Relaxed structures from a DFT study of C2H2 adsorbed on Si0.5Ge0.5(100)-(2×1), with one H on each dimer atom

They can include metastable forms and reference structures, such as a clean host or a free molecule. Learned potentials proposed many of the starting structures, and made any amorphous part.

A slab (C2Ge28H26Si28), relaxed in r2SCAN+rVV10 with the first 32 atoms held:
84
Lattice="11.0667 0 0 0 11.0667 0 0 0 32" pbc="T T F"
H 3.598 0.842 5.015
H 9.121 0.841 5.006
H 4.704 1.916 5.021
H 10.257 1.954 5.036
H 0.807 3.582 5.037
H 6.372 3.599 5.017
H 1.93 4.685 5.029
H 7.483 4.721 5.046
H 9.133 6.326 5.044
H 3.584 6.371 5
H 4.724 7.489 5.036
H 10.237 7.505 5.044
H 0.831 9.102 5.049
H 6.342 9.119 5.042
H 1.928 10.234 5.017
H 7.467 10.225 5.018
Ge 2.767 0 5.959
Ge 8.3 0 5.959
Si 0 2.767 5.959
Ge 5.533 2.767 5.959
Ge 2.767 5.533 5.959
Si 8.3 5.533 5.959
Si 0 8.3 5.959
Si 5.533 8.3 5.959
Si 1.383 1.383 7.343
Ge 6.917 1.383 7.343
Si 4.15 4.15 7.343
Ge 9.683 4.15 7.343
Si 1.383 6.917 7.343
Si 6.917 6.917 7.343
Ge 4.15 9.683 7.343
Ge 9.683 9.683 7.343
Si 2.725 2.808 8.675
Si 0.052 5.512 8.703
Ge 5.532 5.533 8.721
Ge 2.754 8.276 8.742
Si 8.26 8.302 8.688
Si 5.55 11.047 8.715
Ge 11.065 0.044 8.76
Ge 8.332 2.74 8.787
Ge 4.119 1.387 9.985
Ge 9.669 6.901 9.986
Si 1.371 4.13 10.137
Si 6.931 4.162 10.059
Si 1.395 9.698 10.056
Si 9.717 1.399 10.227
Ge 4.16 6.916 10.223
Ge 6.906 9.665 10.168
Ge 5.532 2.78 11.37
Si 8.282 5.543 11.351
Ge 11.058 8.319 11.368
Si 2.769 11.056 11.351
Si 0.04 2.766 11.577
Ge 2.73 5.492 11.627
Si 5.536 8.303 11.637
Ge 8.341 11.058 11.63
Si 1.462 1.289 12.816
Ge 9.636 4.24 12.844
Si 6.991 6.837 12.837
Si 4.081 9.775 12.831
Ge 6.83 1.435 12.926
Ge 1.287 6.984 12.946
Si 9.779 9.609 12.907
Ge 4.224 4.076 12.966
Si 4.999 0.45 14.104
Ge 3.261 2.166 14.148
Si 6.083 5.07 14.109
Si 10.513 6.053 14.137
Ge 8.794 7.786 14.114
Ge 2.261 8.89 14.121
Si 0.505 10.599 14.064
Ge 7.788 3.316 14.15
H 5.35 0.032 15.493
H 5.784 5.481 15.511
H 10.82 5.655 15.54
H 8.364 8.156 15.542
H 0.164 11.011 15.458
H 2.837 2.477 15.589
H 8.195 2.978 15.595
H 2.657 8.592 15.576
H 3.76 6.515 16.403
C 3.029 5.788 16.661
C 2.208 4.969 16.964
H 1.479 4.245 17.233

A slab (C2Ge28H26Si28), relaxed in r2SCAN+rVV10 with the first 32 atoms held:
84
Lattice="11.0667 0 0 0 11.0667 0 0 0 32" pbc="T T F"
H 3.598 0.842 5.015
H 9.121 0.841 5.006
H 4.704 1.916 5.021
H 10.257 1.954 5.036
H 0.807 3.582 5.037
H 6.372 3.599 5.017
H 1.93 4.685 5.029
H 7.483 4.721 5.046
H 9.133 6.326 5.044
H 3.584 6.371 5
H 4.724 7.489 5.036
H 10.237 7.505 5.044
H 0.831 9.102 5.049
H 6.342 9.119 5.042
H 1.928 10.234 5.017
H 7.467 10.225 5.018
Ge 2.767 0 5.959
Ge 8.3 0 5.959
Si 0 2.767 5.959
Ge 5.533 2.767 5.959
Ge 2.767 5.533 5.959
Si 8.3 5.533 5.959
Si 0 8.3 5.959
Si 5.533 8.3 5.959
Si 1.383 1.383 7.343
Ge 6.917 1.383 7.343
Si 4.15 4.15 7.343
Ge 9.683 4.15 7.343
Si 1.383 6.917 7.343
Si 6.917 6.917 7.343
Ge 4.15 9.683 7.343
Ge 9.683 9.683 7.343
Si 2.725 2.808 8.675
Si 0.051 5.513 8.703
Ge 5.532 5.533 8.721
Ge 2.753 8.277 8.742
Si 8.259 8.303 8.688
Si 5.549 11.048 8.714
Ge 11.065 0.044 8.76
Ge 8.331 2.741 8.787
Ge 4.119 1.387 9.985
Ge 9.668 6.901 9.986
Si 1.371 4.131 10.137
Si 6.93 4.162 10.06
Si 1.394 9.698 10.056
Si 9.716 1.399 10.227
Ge 4.159 6.915 10.223
Ge 6.904 9.665 10.167
Si 2.769 11.056 11.349
Ge 5.53 2.78 11.371
Si 8.279 5.544 11.351
Ge 11.057 8.319 11.369
Si 0.039 2.767 11.576
Ge 2.728 5.492 11.629
Si 5.534 8.303 11.636
Ge 8.34 11.059 11.629
Si 1.459 1.287 12.814
Ge 9.632 4.24 12.843
Si 6.987 6.836 12.837
Si 4.079 9.773 12.83
Ge 6.832 1.437 12.926
Ge 1.288 6.987 12.948
Si 9.779 9.611 12.905
Ge 4.225 4.079 12.968
Si 5.002 0.447 14.101
Ge 3.264 2.161 14.141
Si 6.078 5.074 14.116
Si 10.506 6.058 14.131
Ge 8.788 7.791 14.111
Ge 2.262 8.89 14.126
Si 0.505 10.599 14.064
Ge 7.784 3.32 14.152
H 5.349 0.033 15.492
H 5.769 5.486 15.514
H 10.797 5.662 15.538
H 8.362 8.157 15.541
H 0.161 11.015 15.456
H 2.841 2.453 15.589
H 8.197 2.978 15.594
H 2.658 8.584 15.577
H 1.744 4.502 16.372
C 2.468 5.242 16.61
C 3.282 6.075 16.893
H 4.003 6.813 17.149

A slab (C2Ge28H26Si28), relaxed in r2SCAN+rVV10 with the first 32 atoms held:
84
Lattice="11.0667 0 0 0 11.0667 0 0 0 32" pbc="T T F"
H 3.598 0.842 5.015
H 9.121 0.841 5.006
H 4.704 1.916 5.021
H 10.257 1.954 5.036
H 0.807 3.582 5.037
H 6.372 3.599 5.017
H 1.93 4.685 5.029
H 7.483 4.721 5.046
H 9.133 6.326 5.044
H 3.584 6.371 5
H 4.724 7.489 5.036
H 10.237 7.505 5.044
H 0.831 9.102 5.049
H 6.342 9.119 5.042
H 1.928 10.234 5.017
H 7.467 10.225 5.018
Ge 2.767 0 5.959
Ge 8.3 0 5.959
Si 0 2.767 5.959
Ge 5.533 2.767 5.959
Ge 2.767 5.533 5.959
Si 8.3 5.533 5.959
Si 0 8.3 5.959
Si 5.533 8.3 5.959
Si 1.383 1.383 7.343
Ge 6.917 1.383 7.343
Si 4.15 4.15 7.343
Ge 9.683 4.15 7.343
Si 1.383 6.917 7.343
Si 6.917 6.917 7.343
Ge 4.15 9.683 7.343
Ge 9.683 9.683 7.343
Si 2.725 2.806 8.675
Si 0.05 5.513 8.703
Ge 5.534 5.533 8.721
Ge 2.753 8.278 8.742
Si 8.258 8.304 8.689
Si 5.551 11.047 8.715
Ge 11.063 0.045 8.76
Ge 8.333 2.739 8.787
Ge 4.121 1.385 9.985
Ge 9.666 6.902 9.987
Si 1.367 4.127 10.133
Si 6.933 4.161 10.06
Si 1.393 9.701 10.056
Si 9.713 1.396 10.231
Ge 4.164 6.92 10.22
Ge 6.909 9.669 10.171
Ge 5.54 2.77 11.369
Si 8.28 5.543 11.354
Ge 11.049 8.329 11.367
Si 2.768 11.057 11.351
Si 0.035 2.762 11.578
Ge 2.73 5.492 11.609
Si 5.54 8.307 11.638
Ge 8.341 11.059 11.647
Si 1.458 1.285 12.817
Ge 9.63 4.236 12.847
Si 6.991 6.839 12.84
Si 4.082 9.777 12.831
Ge 6.831 1.437 12.95
Ge 4.225 4.078 12.941
Ge 1.288 6.985 12.921
Si 9.781 9.609 12.927
Si 4.984 0.46 14.11
Ge 3.252 2.183 14.138
Si 6.062 5.082 14.107
Si 10.529 6.045 14.127
Ge 8.803 7.773 14.121
Ge 2.271 8.872 14.117
Si 0.52 10.588 14.073
Ge 7.774 3.334 14.162
H 5.302 0.046 15.506
H 5.717 5.496 15.499
H 10.868 5.646 15.525
H 0.205 10.998 15.471
H 2.824 2.523 15.575
H 8.179 3.021 15.61
H 8.381 8.113 15.557
H 2.673 8.532 15.562
H 7.173 10.031 16.891
C 8.821 0.504 17.039
C 7.948 10.754 16.957
H 9.595 1.228 17.119

A slab (C2Ge28H26Si28), relaxed in r2SCAN+rVV10 with the first 32 atoms held:
84
Lattice="11.0667 0 0 0 11.0667 0 0 0 32" pbc="T T F"
H 3.598 0.842 5.015
H 9.121 0.841 5.006
H 4.704 1.916 5.021
H 10.257 1.954 5.036
H 0.807 3.582 5.037
H 6.372 3.599 5.017
H 1.93 4.685 5.029
H 7.483 4.721 5.046
H 9.133 6.326 5.044
H 3.584 6.371 5
H 4.724 7.489 5.036
H 10.237 7.505 5.044
H 0.831 9.102 5.049
H 6.342 9.119 5.042
H 1.928 10.234 5.017
H 7.467 10.225 5.018
Ge 2.767 0 5.959
Ge 8.3 0 5.959
Si 0 2.767 5.959
Ge 5.533 2.767 5.959
Ge 2.767 5.533 5.959
Si 8.3 5.533 5.959
Si 0 8.3 5.959
Si 5.533 8.3 5.959
Si 1.383 1.383 7.343
Ge 6.917 1.383 7.343
Si 4.15 4.15 7.343
Ge 9.683 4.15 7.343
Si 1.383 6.917 7.343
Si 6.917 6.917 7.343
Ge 4.15 9.683 7.343
Ge 9.683 9.683 7.343
Si 2.725 2.806 8.675
Si 0.05 5.513 8.703
Ge 5.534 5.532 8.721
Ge 2.753 8.278 8.742
Si 8.258 8.304 8.689
Si 5.551 11.047 8.714
Ge 11.063 0.045 8.76
Ge 8.332 2.739 8.787
Ge 4.121 1.385 9.985
Ge 9.666 6.902 9.986
Si 1.366 4.126 10.133
Si 6.933 4.16 10.06
Si 1.393 9.701 10.056
Si 9.712 1.395 10.231
Ge 4.164 6.921 10.219
Ge 6.91 9.67 10.171
Ge 5.541 2.77 11.37
Si 8.28 5.543 11.353
Ge 11.048 8.329 11.367
Si 2.769 11.057 11.35
Si 0.034 2.762 11.577
Ge 2.729 5.492 11.608
Si 5.541 8.308 11.637
Ge 8.341 11.059 11.648
Si 1.457 1.285 12.816
Ge 9.63 4.236 12.846
Si 6.991 6.84 12.838
Si 4.083 9.777 12.83
Ge 4.225 4.079 12.94
Ge 1.289 6.985 12.92
Si 9.782 9.61 12.929
Ge 6.832 1.438 12.951
Si 4.982 0.462 14.109
Ge 3.251 2.184 14.137
Si 6.061 5.083 14.105
Si 10.53 6.043 14.126
Ge 8.804 7.77 14.12
Ge 2.273 8.871 14.115
Si 0.523 10.587 14.073
Ge 7.773 3.336 14.163
H 5.294 0.048 15.507
H 5.716 5.498 15.498
H 10.868 5.645 15.524
H 0.213 10.996 15.472
H 2.824 2.523 15.574
H 8.178 3.026 15.611
H 8.382 8.104 15.558
H 2.675 8.531 15.56
H 7.246 10.08 16.703
C 8.012 10.806 16.826
C 8.874 0.559 16.973
H 9.638 1.285 17.108
